Relaxed surfaces of Tb3NbO7 (C2221)

Miller indices refer to the conventional cell with roughly a = 7.6 Å, b = 10.5 Å, c = 7.4 Å. A slab's termination, or an adsorbate's site, needn't be the most stable one. Unless it was free, the lattice is the bulk crystal's, which may come from another functional.

A (011) slab (8 Nb, 56 O and 24 Tb atoms), relaxed in r2SCAN:
88
Lattice="7.5537 0 0 0 12.8915 0 0 0 26.6991" pbc="T T F"
O 7.551 0.373 7.641
O 1.482 3.118 7.854
O 5.987 3.108 7.988
O 5.244 9.694 8.03
O 3.093 7.036 8.178
O 3.727 0.082 8.27
O 2.303 9.789 8.344
O 0.112 6.489 8.403
Nb 0.032 2.083 8.506
Tb 5.727 12.033 8.612
Nb 3.758 8.669 8.716
Tb 1.735 12.089 8.729
Tb 1.818 5.187 8.81
Tb 7.205 8.656 8.874
Tb 4.083 2.162 8.987
Tb 5.9 5.288 9.068
O 5.397 7.502 9.488
O 7.468 10.892 9.472
O 3.84 4.412 9.575
O 6.013 1.149 9.709
O 1.29 1.239 9.824
O 7.552 3.807 9.9
O 3.538 8.916 10.669
O 5.047 11.592 10.722
O 2.184 11.703 10.907
O 1.591 5.531 11.102
O 7.537 8.559 11.089
O 3.808 2.064 11.211
O 6.136 5.518 11.343
Nb 7.533 4.203 11.749
Tb 5.455 7.674 11.731
Tb 3.51 4.383 11.828
Tb 0.243 10.757 11.778
Nb 3.71 10.761 11.802
Tb 5.55 0.829 11.873
Tb 1.985 0.988 11.932
Tb 1.921 7.638 11.862
O 6.292 2.945 12.39
O 1.57 3.209 12.418
O 0.01 0.024 12.559
O 3.716 6.578 12.578
O 2.195 9.817 12.728
O 5.087 9.75 12.736
O 3.787 12.323 12.943
O 0.01 4.862 13.756
O 1.31 7.435 13.963
O 5.972 7.368 13.971
O 3.787 4.27 14.14
O 7.493 10.607 14.121
O 5.347 1.085 14.281
O 2.515 1.349 14.309
Tb 5.762 3.306 14.767
Tb 1.773 3.465 14.827
Tb 5.698 9.548 14.837
Tb 4.019 6.428 14.921
Nb 7.487 6.424 14.897
Tb 7.287 12.803 14.871
Nb 3.756 0.091 14.95
Tb 1.678 9.511 14.968
O 2.359 11.668 15.356
O 0.031 2.23 15.488
O 3.76 8.627 15.61
O 5.368 11.655 15.597
O 5.961 5.482 15.793
O 1.271 5.594 15.977
O 7.315 8.269 16.03
O 3.775 0.487 16.799
O 5.067 3.055 16.875
O 2.236 3.145 16.99
O 0.063 12.773 17.124
O 3.692 6.294 17.227
O 1.62 9.684 17.211
Tb 2.124 11.898 17.631
Tb 0.306 2.132 17.712
Tb 3.428 8.529 17.825
Tb 5.595 11.999 17.889
Tb 5.512 5.097 17.97
Nb 7.535 8.517 17.983
Tb 1.95 5.153 18.087
Nb 3.809 2.211 18.193
O 3.889 10.696 18.296
O 7.504 4.212 18.43
O 6.08 7.397 18.355
O 6.869 10.15 18.521
O 2.21 1.186 18.711
O 1.467 7.491 18.669
O 5.259 1.176 18.845
O 3.774 3.921 19.059

A (001) slab (4 Nb, 28 O and 12 Tb atoms), relaxed in r2SCAN with the first 17 atoms held:
44
Lattice="6.4763 0 0 -2.0712 6.1362 0 0 0 28.8269" pbc="T T F"
Tb -0.794 3.064 11.562
O 2.516 1.199 13.012
O 4.157 3.576 13.182
Nb 2.192 3.053 13.35
Tb 4.242 5.91 13.35
O 2.059 5.082 13.519
O 0.331 2.767 13.689
Tb 3.157 0.227 15.138
O 5.29 0.851 15.212
O 2.793 2.644 15.212
O -0.966 5.343 15.212
Tb 5.199 3.072 15.286
O 1.889 4.937 16.736
O 0.248 2.56 16.906
Tb 0.163 0.227 17.074
Nb 2.213 3.083 17.074
O 2.346 1.054 17.243
O 2.792 2.651 7.721
O 5.208 0.938 7.852
O -0.799 5.223 7.934
Tb 3.113 0.314 7.953
Tb 5.071 3.111 8.034
O 0.245 2.595 9.427
O 1.997 5.022 9.354
Nb 2.17 3.099 9.495
Tb 0.073 0.179 9.583
O 2.331 1.083 9.836
O 4.06 3.364 9.963
O 5.365 0.798 11.484
O 1.622 3.471 11.472
O -0.896 5.276 11.485
Tb 1.242 5.888 11.469
O 4.09 3.54 17.387
O 5.568 0.725 18.928
Tb 1.332 5.937 18.854
O 1.477 3.53 18.952
Tb -1.016 3.024 19.092
O -0.787 5.303 19.091
O 3.408 1.93 19.6
Nb 2.45 3.154 20.631
Tb 4.398 5.967 20.707
O 2.231 5.12 20.832
O 4.371 3.754 21.011
O 1.169 1.971 21.32

A (011) slab (12 Nb, 84 O and 36 Tb atoms), relaxed in r2SCAN with the first 44 atoms held:
132
Lattice="7.5537 0 0 0 12.8915 0 0 0 32.7784" pbc="T T F"
O 0 4.777 13.769
O 1.336 7.348 13.816
O 6.002 7.402 13.986
O 3.777 4.26 14.136
O 0 10.624 14.193
O 5.329 1.152 14.261
O 2.441 1.293 14.369
Tb 5.803 3.342 14.694
Tb 1.751 3.428 14.815
Nb 3.759 0 14.869
Tb 7.275 0 14.869
Nb 0.018 6.446 14.869
Tb 4.056 6.446 14.869
Tb 1.751 9.464 14.924
Tb 5.803 9.549 15.044
O 2.441 11.598 15.37
O 0 2.267 15.546
O 5.329 11.74 15.478
O 3.777 8.632 15.603
O 6.002 5.489 15.753
O 1.336 5.544 15.923
O 0 8.115 15.97
O 3.777 0.483 16.809
O 5.113 3.054 16.856
O 2.225 3.108 17.025
O 3.777 6.33 17.233
O 0 12.857 17.175
O 1.552 9.749 17.301
O 6.218 9.89 17.408
Tb 2.026 11.94 17.734
Tb 0.279 2.152 17.909
Nb 3.795 2.152 17.909
Tb 3.498 8.597 17.909
Nb 7.536 8.597 17.909
Tb 5.528 12.025 17.855
Tb 5.528 5.17 17.963
Tb 2.026 5.255 18.084
O 6.218 7.304 18.41
O 1.552 7.446 18.517
O 0 4.338 18.643
O 3.777 10.865 18.585
O 2.225 1.195 18.793
O 5.113 1.25 18.962
O 3.777 3.82 19.009
O 0.02 0.374 7.649
O 1.542 3.097 7.878
O 6.025 3.117 7.98
O 5.281 9.697 7.994
O 3.152 7.033 8.184
O 3.744 0.083 8.278
O 0.166 6.507 8.418
O 2.327 9.764 8.395
Nb 0.057 2.085 8.515
Tb 5.751 12.047 8.614
Nb 3.82 8.669 8.704
Tb 1.857 5.173 8.807
Tb 1.756 12.09 8.77
Tb 7.252 8.681 8.876
Tb 4.104 2.175 8.968
Tb 5.944 5.312 9.082
O 5.441 7.531 9.501
O 7.479 10.904 9.492
O 3.89 4.423 9.578
O 6.024 1.157 9.701
O 1.282 1.223 9.845
O 0.024 3.814 9.896
O 3.625 8.949 10.678
O 5.062 11.59 10.727
O 2.194 11.697 10.944
O 1.642 5.508 11.088
O 0.026 8.582 11.088
O 3.803 2.061 11.187
O 6.237 5.581 11.345
Nb 0.006 4.213 11.756
Tb 3.527 4.357 11.83
Tb 1.98 7.627 11.765
Tb 5.518 7.715 11.77
Nb 3.765 10.717 11.806
Tb 0.271 10.763 11.823
Tb 5.551 0.844 11.864
Tb 1.998 0.972 11.943
O 6.261 2.974 12.332
O 1.585 3.191 12.42
O 3.774 6.578 12.54
O 0.002 0.037 12.577
O 2.217 9.787 12.725
O 5.095 9.808 12.836
O 3.781 12.364 12.919
O 0.004 9.125 19.859
O 1.318 11.681 19.943
O 5.994 11.702 20.053
O 7.551 2.02 20.239
O 3.779 8.56 20.201
O 5.362 5.406 20.358
O 2.484 5.623 20.447
Tb 5.775 7.625 20.835
Tb 7.304 4.24 20.948
Tb 1.774 7.753 20.914
Tb 1.742 0.883 21.008
Tb 5.757 0.971 21.014
Nb 3.783 4.384 21.023
Tb 4.048 10.726 20.956
Nb 7.542 10.772 20.973
O 2.46 3.016 21.433
O 0.026 6.537 21.591
O 3.803 0.015 21.69
O 5.419 3.089 21.69
O 5.971 9.792 21.834
O 1.285 9.899 22.051
O 7.402 12.54 22.101
O 3.801 4.783 22.883
O 5.058 7.374 22.933
O 2.247 7.44 23.078
O 0.113 4.174 23.201
O 1.664 1.066 23.277
O 3.703 10.585 23.287
Tb 2.167 3.286 23.696
Tb 0.327 6.422 23.81
Tb 3.476 12.808 23.902
Tb 5.633 3.425 23.971
Tb 5.532 9.399 24.008
Nb 0.043 12.82 24.074
Tb 1.974 9.442 24.165
Nb 3.834 6.513 24.263
O 3.943 2.091 24.36
O 6.104 11.725 24.383
O 7.521 8.514 24.501
O 6.929 1.565 24.595
O 2.248 5.481 24.798
O 1.504 11.792 24.784
O 5.319 5.501 24.9
O 3.797 8.223 25.13
